Relaxed structures: amorphous Si68Al19Zr13 oxynitride with 40% N

A learned potential made each cell by melting and quenching, and DFT then relaxed it at 0 K.

A cell of the glass, with its volume free (Al7N25O37Si27Zr5), relaxed in r2SCAN+rVV10:
101
Lattice="10.6192 0 0 0 10.6192 0 0 0 10.6192" pbc="T T T"
N 8.577 1.82 0.052
O 4.565 7.434 0.103
N 10.289 10.018 0.096
Si 3.732 8.792 0.25
O 8.729 6.779 0.371
Zr 6.718 2.401 0.65
Zr 5.184 5.618 0.576
O 2.205 8.571 0.693
Si 9.609 0.781 0.891
N 7.19 4.507 0.922
Si 0.73 9.099 1.166
Si 6.327 9.759 1.212
N 0.431 5.523 1.287
O 4.559 3.679 1.363
N 2.938 1.272 1.492
O 0.179 1.716 1.541
O 4.632 9.558 1.495
Si 9.758 6.645 1.627
O 10.464 8.023 1.982
N 6.298 0.686 2.113
O 3.251 6.009 2.106
O 7.168 8.772 2.112
O 8.889 0.219 2.217
Si 1.447 1.071 2.297
O 1.114 10.107 2.341
Al 4.396 0.545 2.402
Si 1.69 5.395 2.486
O 2.065 3.825 2.6
N 5.843 6.27 2.553
Al 7.294 5.038 2.744
O 8.603 6.355 2.804
Al 3.754 3.58 3.001
Si 7.701 0.747 3.144
Al 7.152 7.484 3.194
Si 4.341 6.283 3.416
O 7.766 2.346 3.516
O 4.235 2.023 3.754
O 1.278 6.197 3.848
N 1.607 1.313 3.973
O 3.803 10.306 3.974
N 4.182 4.818 4.311
N 3.82 7.602 4.282
O 7.891 10.464 4.432
N 7.334 4.689 4.548
Si 3.162 1.125 4.619
O 6.833 7.328 4.868
O 1.128 9.221 4.914
Si 7.721 3.132 4.995
Si 4.233 9.015 5.027
Si 1.039 0.199 5.184
Zr 1.796 7.408 5.369
O 5.615 9.712 5.479
O 9.152 3.114 5.714
Si 7.088 5.964 5.698
O 9.203 8.636 5.725
Si 8.832 10.207 5.733
N 10.176 0.642 5.833
O 6.646 2.334 5.927
Si 4.31 4.688 5.995
N 2.53 0.719 6.158
O 3.277 8.85 6.349
Si 10.174 2.232 6.603
O 0.997 2.959 6.634
N 4.165 3.088 6.676
N 5.749 5.434 6.683
O 3.064 5.571 6.749
O 8.333 6.317 6.711
Si 6.259 9.98 6.945
O 7.783 10.517 6.912
N 0.368 7.129 7.032
Si 9.329 7.594 6.992
Al 2.525 2.343 7.134
Si 5.655 2.357 7.226
N 5.456 0.677 7.762
O 6.085 8.612 7.765
Zr 2.663 10.052 7.955
O 9.658 1.995 8.089
O 0.734 9.799 8.247
Si 5.879 5.026 8.348
O 6.363 3.405 8.358
Si 3.061 5.778 8.435
O 2.679 7.446 8.429
N 8.859 8.432 8.447
Si 1.056 7 8.563
O 2.664 1.56 8.715
Al 7.127 8.17 9.096
N 4.336 4.989 9.181
N 1.528 5.463 9.153
Si 10.185 9.16 9.233
Si 5.328 0.148 9.432
N 6.821 6.082 9.382
Al 9.743 2.776 9.589
N 3.887 9.84 9.566
N 9.479 4.591 9.74
O 0.343 7.782 9.777
O 0.939 3.167 10.213
N 6.577 9.73 10.171
N 5.138 1.632 10.269
Si 0.48 4.753 10.303
Si 8.124 5.404 10.319
Zr 3.213 2.444 10.513

A cell of the glass, with its volume free (Al8N24O36Si25Zr5), relaxed in r2SCAN+rVV10:
98
Lattice="10.6661 0 0 0 10.6661 0 0 0 10.6661" pbc="T T T"
Zr 5.227 2.297 0.086
Si 7.482 5.853 0.069
O 2.272 9.193 0.13
O 4.301 0.505 0.171
O 1.773 0.997 0.162
N 1.235 3.435 0.404
O 6.435 7.034 0.41
Si 2.86 10.585 0.61
Si 7.889 3.162 0.798
N 7.099 1.666 0.979
Si 4.961 6.759 1.053
O 9.843 0.593 1.162
N 8.785 6.104 1.225
Si 9.749 7.569 1.181
O 4.407 8.321 1.289
O 4.526 3.187 1.634
O 0.587 7.107 1.613
Si 1.357 3.655 2.116
N 2.472 5.03 2.061
N 9.079 8.815 2.15
O 8.433 3.633 2.235
O 3.051 10.554 2.314
Si 6.912 0.919 2.518
N 6.16 10.041 2.506
Si 9.802 10.395 2.54
Si 9.145 5.037 2.566
N 5.102 5.968 2.552
Al 4.475 9.466 2.634
Si 1.278 6.081 2.654
Al 4.068 4.414 2.784
N 0.133 4.767 2.88
Si 7.584 9.177 3.026
N 1.928 2.487 3.186
N 8.338 0.124 3.443
Si 1.988 0.815 3.437
N 0.567 10.527 3.41
O 6.533 1.937 3.706
Si 5.507 7.037 3.772
O 1.807 7.078 3.782
N 6.989 7.818 3.874
O 4.237 8.147 4.002
O 8.588 5.453 4.083
O 3.98 4.101 4.622
Al 7.836 1.451 4.806
N 2.847 0.82 4.901
O 9.213 2.505 4.856
Si 2.788 7.661 4.916
O 5.752 6.048 5.144
Al 7.59 6.529 5.059
Al 0.502 9.821 5.119
Al 2.653 2.685 5.226
O 9.968 8.573 5.207
Zr 9.606 4.167 5.623
N 2.132 9.017 5.566
Si 4.432 5.212 5.806
O 0.212 6.139 5.891
N 3.202 6.358 5.932
N 1.219 3.689 6.09
Si 3.08 10.323 6.135
O 0.198 0.397 6.335
O 7.152 0.973 6.304
Si 10.022 7.45 6.342
O 4.606 9.784 6.44
O 7.698 4.228 6.577
Al 1.697 5.509 6.609
N 8.437 6.893 6.585
O 3.593 2.422 6.755
O 4.765 4.611 7.275
O 2.451 0.067 7.613
O 6.151 7.851 7.594
O 9.816 3.814 7.728
Si 0.883 0.458 7.78
Si 0.778 3.573 7.761
O 0.045 7.909 7.755
Si 5.258 9.217 7.827
Si 6.845 1.088 7.859
Si 4.407 3.097 7.919
Si 7.654 7.402 7.98
N 5.927 2.463 8.445
N 1.533 4.992 8.399
O 6.203 10.392 8.436
Zr 7.831 3.771 8.467
O 8.254 1.532 8.618
N 0.917 2.06 8.619
O 8.387 8.703 8.605
O 4.128 8.814 8.844
Si 9.992 8.783 8.93
N 10.599 10.334 8.944
O 7.812 6.107 9.079
N 3.484 3.102 9.471
Zr 9.815 1.269 10.016
Si 1.972 2.361 9.979
Zr 2.472 4.979 10.21
O 9.114 3.185 10.348
O 10.06 8.024 10.34
Al 3.529 8.158 10.261
N 3.88 6.378 10.482
N 6.865 4.265 10.629

A cell of the glass, with its volume free (Al7N25O37Si27Zr5), relaxed in r2SCAN+rVV10:
101
Lattice="10.494 0 0 0 10.494 0 0 0 10.494" pbc="T T T"
N 1.483 5.068 0.063
O 4.155 5.83 0.082
O 6.469 8.035 0.296
N 4.903 3.275 0.446
Si 5.431 4.941 0.52
O 2.36 8.46 0.565
N 8.91 1.07 0.73
O 9.326 4.981 0.765
Zr 7.836 6.281 0.815
Si 5.569 9.217 1.007
O 2.969 1.526 1.423
Si 1.303 1.254 1.463
O 6.628 10.302 1.623
Si 2.03 5.259 1.694
Si 3.994 2.761 1.754
Si 8.276 10.361 1.757
N 6.264 5.366 1.944
O 8.773 8.772 1.945
Si 2.98 8.097 2.037
O 2.928 6.517 2.17
N 4.538 8.758 2.245
Al 8.957 2.321 2.388
N 2.985 3.993 2.411
O 1.506 10.417 2.36
N 0.328 2.218 2.482
O 0.685 5.611 2.546
O 7.199 2.718 2.651
O 4.76 1.918 2.969
O 8.761 6.375 3.121
N 8.479 0.577 3.347
Zr 3.257 0.309 3.434
Si 8.517 8.004 3.412
O 9.111 3.961 3.463
O 2.425 8.603 3.51
Zr 7.123 4.614 3.607
Si 10.199 5.172 3.728
O 6.967 8.119 3.714
Al 5.32 8.451 4.007
Zr 6.463 1.363 4.062
Si 0.792 2.163 4.143
Si 2.712 3.738 4.081
N 2.502 2.041 4.39
N 0.959 3.93 4.513
N 5.202 10.197 4.529
N 9.516 8.701 4.632
Si 9.196 10.452 4.794
O 6.131 5.742 4.912
O 6.777 3.082 5.226
N 3.753 4.475 5.177
Al 2.609 8.43 5.229
N 10.452 1.087 5.278
N 10.203 5.924 5.298
N 4.25 7.552 5.428
Si 4.662 5.865 5.529
O 2.942 10.165 5.556
Si 10.232 7.585 5.774
O 7.976 0.173 5.889
Si 4.499 0.041 6.088
Si 0.516 4.586 6.103
O 1.254 7.966 6.121
N 4.918 1.675 6.29
Si 6.22 2.668 6.752
N 10.056 3.361 6.769
Si 0.042 1.737 6.922
Zr 3.32 3.321 6.956
O 1.814 4.815 7.034
O 4.804 5.882 7.228
O 9.433 7.671 7.193
O 7.591 4.993 7.372
O 1.64 1.73 7.504
O 7.626 2.247 7.528
Al 4.624 7.773 7.479
N 4.747 9.653 7.512
Al 8.056 0.455 7.652
N 5.411 3.639 7.896
Al 8.718 3.767 7.902
N 9.745 0.873 8.205
Si 6.224 5.342 8.183
O 6.246 7.314 8.229
O 10.01 5.445 8.685
Si 9.814 7.113 8.66
O 3.161 7.344 8.67
N 7.155 9.826 8.776
O 2.124 9.858 8.776
O 3.3 3.92 8.879
Si 5.519 10.388 8.874
Si 2.038 0.962 8.964
O 3.511 1.569 9.065
O 5.823 1.458 9.171
O 0.701 7.711 9.206
Si 7.198 8.221 9.24
Si 4.717 2.717 9.318
Al 2.908 5.544 9.412
O 9.664 3.191 9.531
Si 2.123 8.399 9.454
N 8.589 7.457 9.697
Si 9.815 1.479 9.839
N 6.63 5.239 9.846
Si 10.393 4.658 10.11
O 4.766 9.796 10.217
N 0.98 1.324 10.271

A cell of the glass, with its volume free (Al7N23O36Si25Zr5), relaxed in r2SCAN+rVV10:
96
Lattice="10.5947 0 0 0 10.5947 0 0 0 10.5947" pbc="T T T"
N 1.228 0.278 0.112
Si 1.312 1.974 0.139
Si 8.729 5.277 0.114
N 7.222 9.217 0.061
O 7.69 2.022 0.246
Si 4.349 1.494 0.262
O 3.121 6.048 0.253
N 2.862 2.354 0.745
Al 6.359 3.317 0.697
Si 7.348 7.706 0.836
O 0.13 2.68 1.032
O 5.9 7.066 1.138
Al 2.013 7.317 1.169
Zr 7.484 0.206 1.331
Al 4.533 6.135 1.432
N 9.584 10.107 1.502
N 5.355 1.225 1.641
N 9.597 5.206 1.638
N 4.757 4.329 1.658
O 0.428 7.44 1.704
Si 3.229 3.557 1.877
Si 0.104 3.973 2.004
O 1.757 4.508 2.092
Si 9.742 6.772 2.438
O 3.3 7.262 2.419
N 8.212 7.596 2.388
O 7.195 3.407 2.515
O 8.678 1.257 2.994
N 6.592 9.83 2.986
O 3.792 9.894 3.05
Si 9.785 0.036 3.067
Si 5.198 0.221 3.061
N 3.348 3.145 3.534
N 10.518 3.468 3.607
Zr 5.563 3.649 3.644
Si 3.35 8.42 3.63
Si 7.724 8.704 3.624
N 0.65 0.59 3.846
Al 8.504 2.764 3.876
O 10.261 6.605 3.988
Al 1.812 4.142 4.06
O 9.138 9.472 4.069
O 5.775 5.53 4.354
N 1.776 8.474 4.387
N 5.073 1.323 4.464
O 4.549 7.886 4.526
Al 3.24 1.727 4.748
Si 0.301 2.132 4.657
O 7.084 2.84 4.94
Si 0.976 6.964 4.912
N 2.043 5.632 5.044
Si 1.324 10.061 4.988
Si 5.733 6.953 5.103
N 7.129 7.996 5.116
O 1.718 2.714 5.337
N 9.499 2.047 5.517
N 2.695 0.206 5.626
Si 6.305 1.547 5.664
N 7.283 0.189 5.929
O 0.261 10.079 6.275
O 0.462 7.199 6.447
Si 7.413 9.137 6.377
O 5.277 6.734 6.66
Zr 9.103 0.73 6.92
O 5.746 2.405 6.942
Zr 2.202 5 7.034
O 4.035 9.075 7.172
Si 3.17 10.456 7.188
O 0.408 4.266 7.361
N 8.775 9.115 7.417
O 3.661 3.783 7.646
Si 5.069 7.963 7.686
O 3.779 1.178 7.848
Zr 0.135 8.621 7.777
O 6.456 8.799 7.757
Si 4.653 2.545 8.164
O 2.335 6.55 8.303
O 2.002 9.954 8.294
O 9.027 2.669 8.378
O 7.241 0.775 8.465
Si 10.374 3.611 8.67
Al 7.763 9.65 8.976
O 4.721 7.32 9.107
O 0.958 2.649 9.271
N 9.364 0.307 9.446
Si 8.282 1.596 9.41
O 9.871 4.783 9.646
Si 3.186 7.085 9.559
N 5.174 2.542 9.794
O 10.512 8.655 9.761
Si 2.436 9.967 9.961
O 3.864 0.081 10.194
N 2.53 8.375 10.395
O 7.347 4.525 10.544
O 8.359 6.836 10.462
Si 10.293 10.065 10.593

A cell of the glass, with its volume free (Al7N25O37Si27Zr5), relaxed in r2SCAN+rVV10:
101
Lattice="10.758 0 0 0 10.758 0 0 0 10.758" pbc="T T T"
N 8.661 6.002 0.336
N 1.453 0.162 0.548
O 7.734 2.949 0.476
N 10.508 8.175 0.634
Al 1.37 9.036 0.609
Si 4.482 0.229 0.853
Si 7.192 6.677 0.935
N 6.125 0.621 1.069
O 10.423 4.248 1.147
O 1.831 3.084 1.152
Si 1.841 1.47 1.628
Zr 8.373 4.227 1.729
O 2.046 5.7 1.68
O 4.363 9.554 1.727
Si 1.137 4.385 1.833
N 3.518 1.273 1.858
N 7.88 8.065 1.868
Si 9.625 8.443 2.02
N 6.755 5.527 2.236
O 1.993 8.722 2.249
O 9.697 10.043 2.352
Si 6.47 0.692 2.696
O 7.732 1.66 2.904
Si 3.372 9.234 2.979
N 0.971 1.544 3.152
Zr 1.706 6.834 3.348
N 10.487 7.559 3.303
O 0.701 4.686 3.395
Si 7.263 8.505 3.378
Al 10.497 0.236 3.524
Si 3.805 1.329 3.535
O 6.715 10.052 3.49
O 5.393 1.4 3.684
N 8.996 3.514 3.818
Si 6.067 5.879 3.788
O 5.965 7.568 3.755
O 3.522 7.913 3.932
N 3.193 10.54 4.109
O 4.569 5.147 4.175
Si 8.333 2.064 4.369
N 3.167 2.729 4.354
Si 10.308 4.261 4.525
N 8.461 8.673 4.634
O 0.544 9.742 4.574
O 9.321 0.814 4.719
Si 1.539 2.219 4.674
Si 10.14 8.379 4.745
Si 4.137 3.893 5.191
O 9.81 5.662 5.198
N 6.837 5.722 5.275
N 1.753 6.406 5.41
Si 2.016 10.278 5.39
O 7.197 1.496 5.589
N 0.618 3.42 5.57
Zr 7.632 10.165 5.79
N 1.56 1.051 5.921
N 5.438 3.316 6.021
Si 8.381 5.681 5.981
Zr 4.47 8.072 6.022
O 5.827 9.387 5.998
Al 1.499 4.885 6.449
N 10.574 8.097 6.378
N 2.545 8.98 6.36
Si 1.452 7.66 6.533
O 3.278 4.494 6.579
N 8.224 4.143 6.672
Si 5.997 1.965 6.777
Al 6.412 4.633 6.774
O 8.291 6.941 7.006
Al 0.773 2.087 7.248
O 4.909 0.9 7.281
Si 9.296 8.101 7.525
N 8.639 9.695 7.489
N 9.691 1.693 7.622
Si 8.551 2.977 7.812
O 1.604 6.857 7.935
O 4.811 7.422 7.89
O 7.029 2.279 8.039
N 1.391 3.897 8.133
O 5.894 5.141 8.335
Si 3.117 4.184 8.383
Si 9.287 0.206 8.466
O 1.948 1.113 8.583
Al 3.774 1.189 8.634
O 3.96 2.92 8.81
O 9.694 7.586 8.979
O 9.014 3.894 9.08
Si 5.111 6.311 9.106
O 10.699 10.36 9.069
N 3.438 5.619 9.339
Si 2.077 6.699 9.492
O 8.276 0.463 9.695
Si 0.912 0.679 9.807
Zr 10.748 3.916 9.82
O 4.159 0.265 10.049
O 0.084 2.017 10.143
O 0.62 5.99 10.075
O 2.315 8.091 10.221
Si 9.942 6.94 10.432
O 5.97 6.793 10.488
Al 7.324 1.38 10.725

A cell of the glass, with its volume free (Al8N24O36Si25Zr5), relaxed in r2SCAN+rVV10:
98
Lattice="10.6057 0 0 0 10.6057 0 0 0 10.6057" pbc="T T T"
Si 7.684 6.875 0.05
O 8.804 9.927 0.282
O 4.645 3.938 0.4
Al 6.297 4.423 0.767
N 6.497 7.912 0.819
O 2.438 2.296 0.906
N 7.75 3.36 0.945
O 8.729 5.983 0.894
Si 9.941 0.373 0.981
O 4.155 6.536 1.038
Si 4.982 0.691 1.092
O 10.429 4 1.135
N 0.789 10.018 1.092
N 6.64 0.668 1.232
O 2.457 4.708 1.169
Al 7.309 9.581 1.345
N 4.094 9.832 1.375
Si 8.971 4.463 1.509
Si 3.477 3.353 1.604
Si 7.634 1.903 1.828
Si 5.516 6.963 1.95
O 1.67 7.534 2.116
N 9.145 1.178 2.201
O 4.557 1.885 2.184
N 6.327 5.53 2.293
Si 0.92 8.914 2.428
Zr 2.739 5.964 2.969
O 7.301 9.438 3.049
O 8.754 4.632 3.135
Si 3.878 9.352 3.052
N 3.982 3.962 3.169
N 4.657 7.751 3.197
O 6.923 2.516 3.314
N 10.057 9.033 3.309
Si 7.496 5.569 3.55
O 2.183 9.578 3.521
Si 5.068 2.732 3.615
O 1.085 5.042 3.623
O 7.985 7.12 3.637
Al 9.522 0.27 3.793
O 0.514 0.914 4.199
N 4.732 10.171 4.201
Si 9.276 7.925 4.379
Zr 6.192 8.748 4.452
N 2.384 6.767 4.904
Si 1.441 10.419 4.932
N 8.163 0.637 5.05
Si 7.216 2.062 5.035
O 6.886 5.27 5.039
Si 0.915 5.861 5.012
N 5.467 2.127 5.15
N 10.114 6.774 5.243
O 8.23 8.666 5.481
O 2.718 0.518 5.717
Al 4.643 0.572 5.747
N 0.539 9.489 5.975
N 8.053 3.091 6.102
O 4.566 7.888 6.286
Si 7.891 10.103 6.297
Si 3.163 7.009 6.35
Si 7.385 4.602 6.466
N 0.755 4.972 6.548
N 6.187 9.881 6.476
O 3.42 5.491 6.923
O 2.156 2.995 7.035
Zr 10.177 3.13 6.964
Al 10.024 6.246 7.008
O 0.431 1.204 7.281
Al 2.323 1.308 7.327
O 8.602 5.318 7.253
Si 10.514 10.234 7.288
O 4.248 1.103 7.479
Si 2.205 4.549 7.499
O 6.113 4.781 7.514
O 2.345 7.872 7.466
Si 5.466 8.686 7.461
N 8.834 10.143 7.684
O 6.402 7.416 7.929
O 0.061 6.973 8.422
Si 5.888 5.999 8.536
Si 1.27 7.971 8.662
O 10.262 3.413 8.784
N 4.73 9.372 8.833
Si 4.124 0.391 8.932
N 0.382 9.49 8.902
N 2.441 0.52 9.094
N 2.201 4.622 9.183
O 4.459 6.332 9.217
Al 9.108 9.222 9.243
O 8.407 7.71 9.541
O 6.753 5.619 9.955
O 2.181 7.914 10.014
Si 1.187 10.57 10.05
O 4.771 1.192 10.165
O 0.037 1.213 10.305
Al 3.466 5.259 10.327
Zr 1.056 3.36 10.396
Zr 4.052 8.316 10.469
